Relaxed structures from a DFT study of the reaction I* + H* → HI(g) (recombinative desorption) at two neighbouring top atoms (Si-I and Si-H) on otherwise H-covered Si(111)

They can include metastable forms and reference structures, such as a clean host or a free molecule. Learned potentials proposed many of the starting structures, and made any amorphous part.

A slab (H17ISi72), relaxed in r2SCAN+rVV10 with the first 27 atoms held:
90
Lattice="11.5311 0 0 -5.7655 9.9862 0 0 0 27.5" pbc="T T F"
H 0 0 6
H 3.844 0 6
H 7.687 0 6
H -1.922 3.329 6
H 1.922 3.329 6
H 5.765 3.329 6
H -3.844 6.657 6
H 0 6.657 6
H 3.844 6.657 6
Si 0 0 7.49
Si 3.844 0 7.49
Si 7.687 0 7.49
Si -1.922 3.329 7.49
Si 1.922 3.329 7.49
Si 5.765 3.329 7.49
Si -3.844 6.657 7.49
Si 0 6.657 7.49
Si 3.844 6.657 7.49
Si 0 2.219 8.275
Si 3.844 2.219 8.275
Si 7.687 2.219 8.275
Si -1.922 5.548 8.275
Si 1.922 5.548 8.275
Si 5.766 5.548 8.275
Si -3.844 8.877 8.275
Si 0 8.877 8.275
Si 3.844 8.877 8.275
Si 0 2.218 10.624
Si 3.845 2.219 10.624
Si 7.687 2.22 10.625
Si -1.923 5.548 10.625
Si 1.923 5.549 10.624
Si 5.766 5.548 10.624
Si -3.844 8.877 10.623
Si -0.001 8.878 10.625
Si 3.845 8.877 10.624
Si 1.923 1.109 11.408
Si 5.767 1.11 11.411
Si 9.609 1.11 11.411
Si 0 4.439 11.409
Si 3.845 4.438 11.41
Si 7.688 4.438 11.411
Si -1.921 7.767 11.408
Si 1.923 7.769 11.41
Si 5.766 7.767 11.408
Si 1.924 1.109 13.76
Si 5.767 1.11 13.765
Si 9.609 1.11 13.765
Si -0.001 4.437 13.762
Si 3.846 4.439 13.762
Si 7.687 4.438 13.765
Si -1.924 7.77 13.759
Si 1.922 7.77 13.764
Si 5.77 7.771 13.761
Si 0.002 0.002 14.55
Si 1.922 3.328 14.543
Si -0.001 6.659 14.542
Si 3.847 6.659 14.543
Si 3.845 0.001 14.55
Si 7.689 0.001 14.554
Si -1.921 3.329 14.552
Si 5.767 3.329 14.554
Si -3.843 6.658 14.551
Si 0.003 0.003 16.902
Si 3.845 0.002 16.901
Si 7.688 0 16.909
Si -1.92 3.33 16.904
Si 1.924 3.316 16.897
Si 5.766 3.33 16.907
Si -3.842 6.659 16.903
Si -0.011 6.665 16.897
Si 3.859 6.667 16.898
Si 1.925 5.55 17.608
Si -0.001 2.22 17.673
Si 3.848 2.219 17.674
Si 7.689 2.221 17.67
Si -1.922 5.547 17.671
Si 5.771 5.548 17.673
Si -3.841 8.878 17.667
Si 0.001 8.879 17.673
Si 3.847 8.883 17.673
H 0.006 2.214 19.167
H 3.84 2.211 19.169
H 7.691 2.225 19.165
H -1.924 5.554 19.166
H 5.774 5.555 19.168
H -3.843 8.878 19.162
H -0.007 8.877 19.167
H 3.859 8.88 19.167
I 1.926 5.555 20.092
